Relaxed point defects in InLiCdI4 (Pnma)

Each is one defect in a periodic cell, named by the atoms that it adds and removes. Nearby atoms may have rearranged, and its site needn't be the most stable one. Unless it was free, the lattice is the bulk crystal's, which may come from another functional.

One interstitial Cd atom (Cd13I48In12Li12, charge +1, atomic moments summing to 0.6 μB), loosely relaxed in r2SCAN+rVV10:
85
Lattice="0 -12.9422 0 -13.8141 0 0 0 0 -15.8513" pbc="T T T"
I -5.214 -11.858 -15.474
I -5.218 -7.559 -15.459
I -5.104 -3.235 -15.515
I -1.379 -11.835 -14.699
I -1.379 -7.578 -14.698
I -1.279 -3.237 -14.706
Li -7.803 -11.826 -14.293
Li -7.805 -7.593 -14.287
Li -7.528 -3.239 -14.237
Cd -13.08 -9.706 -14.017
Cd -13.174 -5.487 -13.976
Cd -13.172 -0.982 -13.976
I -11.117 -11.875 -13.435
I -11.119 -7.535 -13.436
I -11.137 -3.234 -13.387
In -4.017 -9.716 -13.254
In -3.958 -5.425 -13.241
In -3.96 -1.049 -13.243
I -7.338 -9.715 -12.429
I -7.279 -5.406 -12.418
I -7.28 -1.068 -12.422
I -0.378 -9.706 -11.307
I -0.389 -5.386 -11.28
I -0.391 -1.085 -11.279
In -10.89 -9.706 -10.499
In -10.881 -5.428 -10.437
In -10.883 -1.044 -10.439
I -4.156 -11.852 -10.318
I -4.153 -7.566 -10.327
I -4.144 -3.234 -10.327
Cd -6.131 -9.708 -9.744
Cd -6.095 -5.399 -9.738
Cd -6.102 -1.073 -9.739
Li -0.882 -11.845 -9.393
Li -0.884 -7.568 -9.395
Li -0.9 -3.236 -9.372
I -8.167 -3.237 -9.074
I -8.173 -11.853 -9.034
I -8.171 -7.564 -9.033
I -12.078 -11.86 -8.285
I -12.08 -7.555 -8.282
I -12.085 -3.236 -8.277
I -1.688 -9.707 -7.544
I -1.688 -5.388 -7.539
I -1.683 -1.083 -7.533
I -5.561 -9.711 -6.796
I -5.55 -5.402 -6.796
I -5.549 -1.075 -6.795
Li -12.914 -9.707 -6.389
Li -12.907 -5.404 -6.436
Li -12.903 -1.065 -6.433
Cd -7.546 -3.239 -6.195
Cd -7.599 -11.822 -6.1
Cd -7.598 -7.598 -6.099
I -9.604 -5.411 -5.624
I -9.606 -1.061 -5.622
I -9.62 -9.705 -5.468
In -2.931 -3.237 -5.377
In -2.889 -11.861 -5.347
In -2.887 -7.553 -5.35
I -13.417 -11.865 -4.508
I -13.417 -7.544 -4.512
I -13.339 -3.235 -4.473
I -6.528 -11.87 -3.386
I -6.523 -7.54 -3.384
In -10.016 -3.236 -3.357
I -6.642 -3.237 -3.41
In -9.835 -11.858 -2.595
In -9.829 -7.553 -2.59
I -2.799 -9.707 -2.411
I -2.763 -5.385 -2.43
I -2.759 -1.084 -2.436
Cd -0.836 -11.809 -1.82
Cd -0.836 -7.604 -1.823
Cd -0.831 -3.236 -1.811
Li -6.051 -9.706 -1.461
Li -5.85 -5.378 -1.527
Li -5.85 -1.096 -1.533
I -12.546 -9.704 -1.103
I -12.597 -5.476 -1.096
I -12.596 -0.992 -1.1
Cd -10.492 -3.234 -0.471
I -8.67 -9.705 -0.383
I -8.516 -5.455 -0.301
I -8.52 -1.01 -0.307

One interstitial In atom (Cd12I48In13Li12, charge +3), relaxed in r2SCAN+rVV10:
85
Lattice="0 -12.9422 0 -13.8141 0 0 0 0 -15.8513" pbc="T T T"
I -5.243 -11.881 -15.52
I -5.273 -7.556 -15.534
I -5.232 -3.222 -15.525
I -1.387 -11.827 -14.725
I -1.456 -7.543 -14.741
I -1.377 -3.255 -14.724
Li -7.846 -11.863 -14.446
Li -7.845 -7.551 -14.377
Li -7.832 -3.254 -14.449
Cd -13.27 -1.062 -14.225
Cd -13.223 -9.589 -14.039
Cd -13.221 -5.493 -14.043
I -10.986 -11.903 -13.52
I -10.986 -3.203 -13.539
In -4.057 -9.711 -13.388
I -11.125 -7.545 -13.442
In -4.052 -5.39 -13.39
In -3.953 -1.078 -13.438
I -7.319 -9.724 -12.451
I -7.306 -5.388 -12.454
I -7.481 -1.087 -12.408
In -10.646 -1.093 -11.561
I -0.066 -1.081 -11.387
I -0.334 -9.734 -11.32
I -0.332 -5.358 -11.32
In -10.851 -9.631 -10.56
In -10.858 -5.462 -10.559
I -4.188 -11.866 -10.435
I -3.965 -7.55 -10.444
I -4.173 -3.234 -10.437
Cd -5.98 -9.559 -9.868
Cd -5.972 -5.53 -9.863
Cd -6.052 -1.082 -9.776
Li -1.162 -11.874 -9.487
Li -1.163 -3.222 -9.476
Li -0.822 -7.546 -9.379
I -8.228 -11.857 -9.066
I -8.144 -7.546 -9.111
I -8.216 -3.261 -9.062
In -10.34 -1.084 -8.74
I -12.204 -11.87 -8.297
I -12.015 -7.545 -8.31
I -12.207 -3.234 -8.284
I -1.828 -1.074 -7.667
I -1.611 -9.718 -7.564
I -1.606 -5.381 -7.553
I -5.538 -9.703 -6.938
I -5.529 -5.414 -6.931
I -5.649 -1.083 -6.851
Li -12.853 -9.641 -6.306
Li -12.851 -5.47 -6.294
Li -13.272 -1.08 -6.273
Cd -7.657 -7.558 -6.168
Cd -7.556 -11.763 -6.116
Cd -7.542 -3.355 -6.118
I -9.691 -1.087 -5.814
I -9.615 -9.723 -5.58
I -9.609 -5.384 -5.576
In -2.872 -7.555 -5.366
In -2.945 -11.825 -5.343
In -2.947 -3.267 -5.34
I -13.432 -11.844 -4.51
I -13.369 -7.556 -4.461
I -13.433 -3.255 -4.507
I -6.502 -7.558 -3.497
I -6.525 -11.878 -3.438
I -6.522 -3.227 -3.439
In -9.833 -11.859 -2.582
In -9.836 -7.554 -2.646
In -9.828 -3.253 -2.586
I -2.766 -9.694 -2.427
I -2.766 -5.402 -2.431
I -2.765 -1.074 -2.422
Cd -0.83 -11.846 -1.842
Cd -0.804 -7.547 -1.814
Cd -0.829 -3.245 -1.84
Li -6.041 -9.684 -1.555
Li -6.025 -5.426 -1.563
Li -5.987 -1.081 -1.53
I -12.55 -1.07 -1.157
I -12.548 -5.368 -1.052
I -12.553 -9.73 -1.045
I -8.668 -9.725 -0.422
I -8.656 -5.382 -0.434
I -8.627 -1.087 -0.426

One interstitial In atom (Cd12I48In13Li12, charge +1), loosely relaxed in r2SCAN+rVV10:
85
Lattice="0 -12.9422 0 -13.8141 0 0 0 0 -15.8513" pbc="T T T"
I -5.189 -11.812 -15.478
I -5.195 -7.595 -15.484
I -5.116 -3.235 -15.406
I -1.091 -3.235 -15.048
I -1.267 -11.933 -14.74
I -1.269 -7.482 -14.745
Li -7.86 -11.839 -14.364
Li -7.862 -7.569 -14.367
Li -7.818 -3.234 -14.423
Cd -12.905 -5.426 -14.172
Cd -12.903 -1.045 -14.177
Cd -13.074 -9.706 -14.06
I -11.026 -3.234 -13.49
I -11.046 -11.841 -13.426
I -11.043 -7.575 -13.434
In -4.25 -5.619 -13.317
In -4.244 -0.855 -13.319
In -3.943 -9.701 -13.205
I -7.28 -9.705 -12.425
I -7.314 -5.365 -12.408
I -7.308 -1.105 -12.406
In -2.555 -3.24 -12.3
I -0.405 -9.708 -11.369
I -0.279 -5.357 -11.361
I -0.282 -1.118 -11.36
In -10.913 -9.706 -10.531
In -10.785 -5.375 -10.489
In -10.789 -1.094 -10.489
I -4.208 -11.877 -10.31
I -4.211 -7.538 -10.304
I -4.345 -3.236 -9.779
Cd -6.171 -9.708 -9.714
Cd -6.255 -5.47 -9.65
Cd -6.251 -1.002 -9.651
Li -0.934 -11.847 -9.396
Li -0.93 -7.566 -9.393
Li -0.745 -3.237 -9.179
I -8.258 -11.847 -9.02
I -8.262 -7.566 -9.023
I -8.244 -3.235 -8.969
I -12.121 -11.869 -8.358
I -12.118 -7.541 -8.355
I -12.017 -3.236 -8.262
I -1.74 -9.705 -7.605
I -1.707 -5.416 -7.562
I -1.707 -1.055 -7.562
I -5.632 -9.71 -6.79
I -5.654 -5.451 -6.696
I -5.653 -1.019 -6.699
Li -12.952 -9.706 -6.483
Li -12.9 -5.46 -6.466
Li -12.898 -1.01 -6.468
Cd -7.693 -11.851 -6.039
Cd -7.693 -7.565 -6.039
Cd -7.687 -3.237 -6.036
I -9.656 -9.708 -5.511
I -9.655 -5.4 -5.451
I -9.654 -1.071 -5.459
In -2.983 -3.235 -5.399
In -2.933 -11.83 -5.323
In -2.935 -7.584 -5.32
I -13.422 -11.826 -4.568
I -13.421 -7.585 -4.567
I -13.348 -3.234 -4.647
I -6.485 -11.847 -3.358
I -6.481 -7.572 -3.356
I -6.464 -3.233 -3.366
In -9.837 -11.844 -2.577
In -9.834 -7.567 -2.58
In -9.806 -3.232 -2.566
I -2.701 -5.395 -2.474
I -2.7 -1.074 -2.472
I -2.715 -9.708 -2.378
Cd -0.682 -3.238 -2.077
Cd -0.742 -11.862 -1.851
Cd -0.741 -7.552 -1.851
Li -6.101 -9.709 -1.555
Li -5.995 -5.391 -1.521
Li -5.994 -1.077 -1.516
I -12.404 -5.455 -1.256
I -12.406 -1.015 -1.264
I -12.498 -9.708 -1.124
I -8.566 -5.399 -0.363
I -8.567 -1.065 -0.355
I -8.636 -9.705 -0.333

One interstitial In atom (Cd12I48In13Li12, charge +2, atomic moments summing to 0.7 μB), loosely relaxed in r2SCAN+rVV10:
85
Lattice="0 -12.9422 0 -13.8141 0 0 0 0 -15.8513" pbc="T T T"
I -5.15 -3.233 -15.475
I -5.162 -11.92 -15.377
I -5.156 -7.491 -15.371
I -1.14 -3.239 -14.977
I -1.264 -11.963 -14.723
I -1.26 -7.454 -14.725
Li -7.874 -3.232 -14.456
Li -7.893 -11.847 -14.344
Li -7.888 -7.561 -14.347
Cd -12.898 -5.429 -14.186
Cd -12.899 -1.043 -14.188
Cd -13.079 -9.706 -14.052
I -11.047 -3.237 -13.487
I -11.056 -11.851 -13.409
I -11.051 -7.561 -13.41
In -4.323 -0.993 -13.352
In -4.325 -5.475 -13.341
In -3.862 -9.708 -13.163
I -7.268 -9.707 -12.43
I -7.238 -5.333 -12.414
I -7.238 -1.137 -12.412
In -2.568 -3.233 -12.287
I -0.427 -9.706 -11.376
I -0.408 -5.296 -11.371
I -0.408 -1.176 -11.37
In -10.916 -9.706 -10.529
In -10.798 -5.37 -10.463
In -10.796 -1.099 -10.462
I -4.191 -11.91 -10.414
I -4.188 -7.506 -10.413
I -4.242 -3.239 -9.803
Cd -6.17 -9.708 -9.747
Cd -6.224 -5.477 -9.615
Cd -6.221 -0.997 -9.615
Li -0.976 -11.844 -9.395
Li -0.975 -7.569 -9.393
Li -0.774 -3.236 -9.104
I -8.25 -11.861 -9.038
I -8.252 -7.552 -9.038
I -8.198 -3.237 -8.975
I -12.136 -11.881 -8.385
I -12.135 -7.531 -8.386
I -12.008 -3.235 -8.269
I -1.757 -9.706 -7.617
I -1.699 -5.433 -7.533
I -1.701 -1.04 -7.535
I -5.623 -9.708 -6.85
I -5.638 -5.456 -6.703
I -5.638 -1.019 -6.704
Li -12.97 -9.706 -6.492
Li -12.89 -5.471 -6.446
Li -12.892 -0.999 -6.448
Cd -7.684 -11.847 -6.057
Cd -7.686 -7.568 -6.057
Cd -7.691 -3.236 -6.035
I -9.64 -9.707 -5.532
I -9.635 -5.405 -5.464
I -9.637 -1.062 -5.471
In -2.957 -3.235 -5.377
In -2.912 -11.82 -5.309
In -2.918 -7.595 -5.311
I -13.341 -3.235 -4.661
I -13.41 -11.817 -4.552
I -13.416 -7.596 -4.554
I -6.45 -11.842 -3.368
I -6.457 -7.572 -3.363
I -6.461 -3.231 -3.381
In -9.825 -11.839 -2.58
In -9.828 -7.57 -2.574
In -9.808 -3.233 -2.577
I -2.701 -5.392 -2.461
I -2.7 -1.078 -2.461
I -2.733 -9.707 -2.32
Cd -0.689 -3.236 -2.081
Cd -0.743 -11.859 -1.843
Cd -0.741 -7.555 -1.843
Li -6.052 -9.706 -1.605
Li -6.019 -5.4 -1.563
Li -6.025 -1.067 -1.56
I -12.429 -5.419 -1.261
I -12.435 -1.05 -1.264
I -12.485 -9.711 -1.099
I -8.578 -5.408 -0.355
I -8.584 -1.057 -0.351
I -8.551 -9.703 -0.331

I in place of one Li atom (Cd12I49In12Li11, charge +2), loosely relaxed in r2SCAN+rVV10:
84
Lattice="0 -12.9422 0 -13.8141 0 0 0 0 -15.8513" pbc="T T T"
I -4.85 -11.938 -15.731
I -5.371 -7.555 -15.517
I -5.197 -3.178 -15.467
I -8.353 -11.594 -14.758
I -1.402 -7.578 -14.709
I -1.345 -3.315 -14.675
I -1.325 -11.964 -14.6
Li -7.994 -7.373 -14.453
Li -7.633 -3.01 -14.096
Cd -13.073 -5.437 -13.981
Cd -13.187 -9.746 -13.893
Cd -13.188 -1.203 -13.81
I -11.139 -7.608 -13.473
In -3.991 -9.815 -13.415
I -11.1 -3.266 -13.439
In -4.012 -5.417 -13.268
In -3.995 -1.028 -13.247
I -11.462 -11.958 -12.912
I -7.614 -9.611 -12.703
I -7.431 -5.334 -12.522
I -7.248 -1.054 -12.258
I -0.422 -5.449 -11.283
I -0.581 -9.661 -11.226
I -0.571 -1.24 -11.148
I -4.344 -7.634 -10.47
In -10.982 -5.414 -10.481
In -11.042 -9.704 -10.442
In -10.961 -1.207 -10.38
I -4.152 -11.884 -10.347
I -4.15 -3.373 -10.299
Cd -6.215 -5.408 -9.826
Cd -6.113 -9.828 -9.719
Cd -6.033 -1.2 -9.708
Li -0.912 -11.911 -9.396
Li -0.834 -7.561 -9.328
Li -0.894 -3.342 -9.294
I -8.256 -7.627 -9.236
I -8.207 -11.819 -9.064
I -8.251 -3.316 -8.918
I -12.107 -11.906 -8.266
I -12.074 -7.522 -8.147
I -12.106 -3.382 -8.121
I -1.835 -5.465 -7.552
I -1.7 -9.745 -7.497
I -1.696 -1.136 -7.431
I -5.507 -9.735 -6.811
I -5.701 -5.486 -6.845
I -5.521 -1.01 -6.828
Li -12.922 -9.749 -6.405
Cd -7.585 -7.713 -6.412
Li -13.127 -5.476 -6.391
Li -12.891 -1.109 -6.41
Cd -7.647 -11.838 -6.151
Cd -7.459 -3.119 -6.106
I -9.626 -1.122 -5.576
I -9.568 -9.652 -5.518
In -2.844 -11.897 -5.281
In -2.792 -7.613 -5.329
In -2.981 -3.264 -5.296
I -9.671 -5.649 -5.032
I -13.36 -11.901 -4.453
I -13.432 -7.611 -4.458
I -13.382 -3.283 -4.45
I -6.073 -7.435 -3.551
I -6.597 -11.814 -3.424
I -6.5 -3.243 -3.412
In -10.058 -11.791 -2.853
In -10.425 -2.967 -2.759
In -8.628 -6.773 -2.711
I -2.664 -1.149 -2.45
I -2.717 -9.713 -2.432
I -2.669 -5.408 -2.38
Cd -0.815 -11.903 -1.721
Cd -0.702 -7.608 -1.741
Cd -0.707 -3.268 -1.723
Li -5.578 -9.774 -1.553
Li -5.857 -1.026 -1.595
Li -5.381 -5.277 -1.448
I -8.973 -9.011 -1.217
I -12.48 -5.457 -1.086
I -12.614 -9.849 -0.984
I -12.52 -1.09 -0.974
I -8.622 -5.088 -0.512
I -8.599 -1.067 -0.502

I in place of one Li atom (Cd12I49In12Li11, charge +3, atomic moments summing to 0.7 μB), relaxed in r2SCAN+rVV10:
84
Lattice="0 -12.9422 0 -13.8141 0 0 0 0 -15.8513" pbc="T T T"
I -5.054 -11.861 -15.609
I -5.376 -7.553 -15.509
I -5.194 -3.154 -15.459
I -1.405 -7.55 -14.707
I -1.352 -3.319 -14.663
I -1.472 -11.957 -14.646
I -8.186 -11.656 -14.649
Li -8.026 -7.374 -14.472
Li -7.64 -3.064 -14.103
Cd -13.037 -5.418 -13.98
Cd -13.226 -9.697 -13.944
Cd -13.197 -1.212 -13.873
I -11.128 -7.603 -13.481
I -11.084 -3.251 -13.443
In -3.855 -9.687 -13.263
In -4.034 -5.415 -13.27
I -11.394 -11.918 -13.246
In -3.932 -1.155 -13.076
I -7.516 -9.6 -12.669
I -7.412 -5.378 -12.514
I -7.22 -1.17 -12.197
I -0.532 -9.706 -11.265
I -0.403 -5.444 -11.293
I -0.49 -1.175 -11.193
In -10.974 -5.407 -10.488
In -11.023 -9.724 -10.44
I -4.309 -7.63 -10.434
In -10.922 -1.191 -10.392
I -4.14 -11.886 -10.347
I -4.134 -3.363 -10.272
Cd -6.215 -5.399 -9.822
Cd -6.084 -9.827 -9.667
Cd -6.03 -1.191 -9.64
Li -0.933 -11.914 -9.361
I -8.24 -7.659 -9.25
Li -0.829 -7.561 -9.341
Li -0.893 -3.324 -9.324
I -8.183 -11.839 -9.057
I -8.25 -3.333 -8.899
I -12.099 -11.904 -8.266
I -12.052 -7.543 -8.172
I -12.105 -3.347 -8.148
I -1.695 -9.736 -7.522
I -1.823 -5.457 -7.545
I -1.704 -1.138 -7.461
I -5.7 -5.499 -6.855
I -5.509 -9.751 -6.773
I -5.522 -1.034 -6.78
Li -12.92 -9.747 -6.408
Cd -7.591 -7.727 -6.418
Li -13.117 -5.472 -6.392
Li -12.906 -1.108 -6.421
Cd -7.654 -11.857 -6.143
Cd -7.471 -3.143 -6.096
I -9.628 -1.136 -5.583
I -9.574 -9.672 -5.534
In -2.841 -11.891 -5.304
In -2.784 -7.615 -5.348
In -2.995 -3.274 -5.323
I -9.698 -5.673 -5.007
I -13.371 -11.906 -4.455
I -13.451 -7.622 -4.459
I -13.396 -3.264 -4.442
I -6.04 -7.428 -3.564
I -6.604 -11.824 -3.406
I -6.506 -3.266 -3.41
In -10.094 -11.794 -2.904
In -10.476 -2.962 -2.795
In -8.597 -6.741 -2.675
I -2.761 -9.716 -2.412
I -2.672 -5.401 -2.395
I -2.741 -1.122 -2.414
Cd -0.838 -11.896 -1.756
Cd -0.724 -7.6 -1.757
Cd -0.746 -3.261 -1.719
Li -5.842 -1.075 -1.665
Li -5.63 -9.691 -1.635
Li -5.346 -5.264 -1.422
I -9.004 -9.021 -1.216
I -12.498 -5.456 -1.089
I -12.644 -9.832 -1.009
I -12.573 -1.075 -0.999
I -8.66 -5.079 -0.475
I -8.618 -1.07 -0.457

I in place of one Li atom (Cd12I49In12Li11, charge +1, atomic moments summing to 0.7 μB), loosely relaxed in r2SCAN+rVV10:
84
Lattice="0 -12.9422 0 -13.8141 0 0 0 0 -15.8513" pbc="T T T"
I -5.156 -11.898 -15.577
I -9.045 -11.702 -15.5
I -5.33 -7.567 -15.516
I -5.075 -3.23 -15.425
I -1.373 -7.568 -14.661
I -1.384 -11.982 -14.601
I -1.296 -3.331 -14.628
Li -7.82 -7.528 -14.216
Li -7.542 -3.011 -14.134
Cd -13.212 -9.769 -13.857
Cd -13.035 -5.458 -13.941
Cd -13.156 -1.173 -13.802
I -11.107 -7.641 -13.421
I -11.094 -3.276 -13.389
In -4.137 -9.794 -13.335
In -3.946 -5.435 -13.221
In -4.064 -0.957 -13.225
I -11.434 -11.927 -12.83
I -7.378 -9.735 -12.559
I -7.421 -5.304 -12.546
I -7.365 -0.911 -12.442
I -0.57 -9.674 -11.182
I -0.42 -5.448 -11.247
I -0.546 -1.227 -11.128
In -10.981 -5.407 -10.46
In -10.994 -9.695 -10.388
I -4.249 -7.536 -10.375
I -4.216 -3.244 -10.38
In -10.947 -1.182 -10.355
I -4.189 -11.851 -10.337
Cd -6.214 -9.719 -9.927
Cd -6.183 -5.355 -9.853
Cd -6.196 -1.077 -9.843
Li -0.919 -11.927 -9.357
Li -0.897 -7.551 -9.306
Li -0.869 -3.331 -9.263
I -8.285 -7.498 -9.204
I -8.26 -11.817 -9.035
I -8.242 -3.252 -8.994
I -12.11 -11.903 -8.208
I -12.119 -7.533 -8.133
I -12.088 -3.373 -8.082
I -1.698 -9.755 -7.457
I -1.815 -5.441 -7.513
I -1.697 -1.124 -7.432
I -5.519 -9.723 -6.942
I -5.644 -5.403 -6.89
I -5.527 -0.99 -6.911
Li -12.927 -9.758 -6.362
Cd -7.513 -7.675 -6.435
Li -13.11 -5.477 -6.359
Li -12.925 -1.102 -6.375
Cd -7.608 -11.818 -6.135
Cd -7.437 -3.083 -6.123
I -9.509 -9.591 -5.489
I -9.557 -1.142 -5.538
In -2.868 -11.914 -5.261
In -2.792 -7.62 -5.329
In -3.029 -3.249 -5.253
I -9.6 -5.519 -5.239
I -13.418 -11.913 -4.42
I -13.405 -7.616 -4.414
I -13.475 -3.28 -4.432
I -6.037 -7.459 -3.62
I -6.26 -3.247 -3.487
I -6.561 -11.833 -3.411
In -8.685 -6.781 -2.893
In -10.463 -3.066 -2.779
In -9.954 -11.814 -2.682
I -2.733 -9.735 -2.377
I -2.674 -1.144 -2.354
I -2.655 -5.426 -2.347
Cd -0.791 -11.915 -1.688
Cd -0.71 -7.63 -1.705
Cd -0.696 -3.29 -1.668
Li -5.759 -1.074 -1.566
Li -5.633 -9.777 -1.534
Li -5.504 -5.283 -1.451
I -9.025 -8.974 -1.323
I -12.434 -5.486 -1.052
I -12.604 -9.848 -0.945
I -12.471 -1.101 -0.95
I -8.483 -5.178 -0.626
I -8.471 -1.6 -0.637

I in place of one Cd atom (Cd11I49In12Li12, charge +1), relaxed in r2SCAN+rVV10:
84
Lattice="0 -12.9422 0 -13.8141 0 0 0 0 -15.8513" pbc="T T T"
I -5.358 -11.845 -15.634
I -5.305 -7.589 -15.411
I -5.244 -3.227 -15.413
I -1.364 -11.828 -14.727
I -1.348 -7.56 -14.689
I -1.375 -3.166 -14.683
Li -7.886 -11.709 -14.315
Li -7.862 -3.203 -14.295
Li -7.857 -7.753 -14.196
Cd -13.069 -9.695 -14.004
Cd -13.084 -5.355 -14.026
Cd -13.085 -1.058 -14.05
I -11.088 -11.862 -13.487
I -11.089 -7.527 -13.474
I -11.086 -3.207 -13.478
In -3.985 -9.769 -13.289
In -3.902 -5.421 -13.301
In -4.005 -1.011 -13.309
I -7.425 -5.444 -12.531
I -7.379 -1.035 -12.529
I -7.319 -9.765 -12.373
I -0.376 -9.711 -11.301
I -0.393 -5.363 -11.346
I -0.385 -1.044 -11.32
I -4.22 -3.314 -10.593
In -10.918 -9.673 -10.467
I -4.158 -7.532 -10.514
In -10.883 -5.381 -10.542
In -10.954 -1.085 -10.521
I -4.14 -11.881 -10.316
Cd -6.203 -5.462 -9.82
Cd -6.062 -1.143 -9.827
Cd -6.032 -9.675 -9.7
Li -0.861 -7.542 -9.431
Li -0.809 -3.213 -9.421
Li -0.727 -11.843 -9.331
I -8.153 -11.936 -9.174
I -8.272 -3.27 -9.155
I -8.236 -7.63 -9.001
I -12.089 -7.45 -8.298
I -11.937 -11.886 -8.18
I -12.048 -3.23 -8.206
I -1.804 -5.362 -7.676
I -1.658 -1.07 -7.575
I -1.546 -9.686 -7.513
I -5.324 -1.576 -7.018
I -5.259 -9.425 -6.916
I -5.674 -5.498 -6.877
Li -13.093 -5.353 -6.462
Li -12.756 -9.606 -6.358
Li -12.976 -1.096 -6.378
I -7.794 -11.971 -6.298
Cd -7.586 -3.261 -6.322
Cd -7.542 -7.825 -6.041
In -2.95 -11.833 -5.438
In -2.949 -7.506 -5.351
In -2.857 -3.299 -5.426
I -9.958 -9.247 -5.245
I -9.431 -5.308 -5.049
I -9.773 -1.587 -4.704
I -13.429 -11.839 -4.509
I -13.481 -7.44 -4.471
I -13.527 -3.245 -4.495
I -6.722 -11.875 -3.558
I -6.413 -7.559 -3.369
I -6.092 -3.273 -3.449
In -10.08 -11.672 -2.783
In -8.826 -3.343 -2.706
In -10.255 -7.537 -2.581
I -2.774 -9.699 -2.448
I -2.795 -1.047 -2.425
I -2.772 -5.373 -2.309
Cd -0.822 -11.848 -1.826
Cd -0.842 -7.532 -1.783
Cd -0.824 -3.173 -1.778
Li -6.133 -9.616 -1.486
Li -5.628 -5.491 -1.452
Li -5.76 -1.122 -1.441
I -12.589 -9.668 -1.11
I -12.585 -5.302 -1.08
I -12.562 -1.045 -1.133
I -8.672 -1.241 -0.685
I -8.638 -5.237 -0.629
I -8.728 -9.663 -0.399

I in place of one Cd atom (Cd11I49In12Li12, charge -1), loosely relaxed in r2SCAN+rVV10:
84
Lattice="0 -12.9422 0 -13.8141 0 0 0 0 -15.8513" pbc="T T T"
I -5.257 -11.865 -15.724
I -5.189 -7.603 -15.457
I -5.188 -3.183 -15.457
I -1.32 -11.858 -14.767
I -1.345 -7.613 -14.661
I -1.342 -3.177 -14.656
Li -7.846 -11.86 -14.556
Li -7.813 -7.62 -14.38
Li -7.81 -3.168 -14.377
Cd -13.054 -9.707 -14.03
Cd -13.059 -5.395 -13.967
Cd -13.054 -1.076 -14.029
I -11.089 -11.862 -13.487
I -11.087 -7.573 -13.389
I -11.083 -3.209 -13.386
In -4.022 -9.796 -13.339
In -3.924 -5.4 -13.304
In -4.012 -0.988 -13.339
I -7.256 -9.77 -12.485
I -7.249 -1.023 -12.481
I -7.222 -5.398 -12.397
I -0.364 -9.752 -11.294
I -0.378 -5.391 -11.322
I -0.368 -1.03 -11.297
In -10.9 -9.722 -10.487
I -4.076 -7.537 -10.541
In -10.801 -5.391 -10.492
I -4.066 -3.26 -10.549
In -10.898 -1.064 -10.488
I -4.088 -11.869 -10.243
Cd -6.014 -9.652 -9.76
Cd -6.007 -1.147 -9.762
Cd -6.094 -5.398 -9.737
Li -0.912 -7.578 -9.427
Li -0.929 -3.197 -9.433
Li -0.746 -11.859 -9.282
I -8.07 -11.871 -9.132
I -8.216 -7.639 -9.101
I -8.211 -3.16 -9.109
I -12.092 -7.518 -8.353
I -12.103 -3.265 -8.355
I -11.921 -11.864 -8.194
I -1.728 -5.387 -7.635
I -1.539 -9.691 -7.465
I -1.54 -1.083 -7.465
I -5.251 -9.219 -6.954
I -5.253 -1.59 -6.961
I -5.653 -5.399 -6.875
Li -12.93 -5.391 -6.454
Li -12.69 -9.613 -6.287
Li -12.697 -1.168 -6.293
I -7.597 -11.866 -6.244
Cd -7.697 -7.683 -6.131
Cd -7.698 -3.112 -6.133
I -9.571 -5.398 -5.684
In -3.04 -11.86 -5.494
In -2.937 -7.436 -5.34
In -2.93 -3.338 -5.335
I -9.969 -9.342 -5.156
I -9.972 -1.455 -5.164
I -13.442 -11.864 -4.504
I -13.483 -7.449 -4.471
I -13.486 -3.337 -4.469
I -6.629 -11.863 -3.509
I -6.538 -7.506 -3.398
I -6.539 -3.281 -3.399
In -10.028 -11.866 -2.836
In -9.915 -7.344 -2.599
In -9.918 -3.44 -2.6
I -2.762 -9.71 -2.48
I -2.763 -1.078 -2.475
I -2.785 -5.393 -2.258
Cd -0.791 -11.862 -1.85
Cd -0.829 -7.556 -1.78
Cd -0.832 -3.227 -1.774
Li -6.116 -9.583 -1.496
Li -6.114 -1.203 -1.496
Li -6.074 -5.39 -1.434
I -12.54 -9.668 -1.142
I -12.539 -1.114 -1.136
I -12.58 -5.39 -0.993
I -8.702 -9.671 -0.446
I -8.695 -1.111 -0.441
I -8.584 -5.392 -0.148
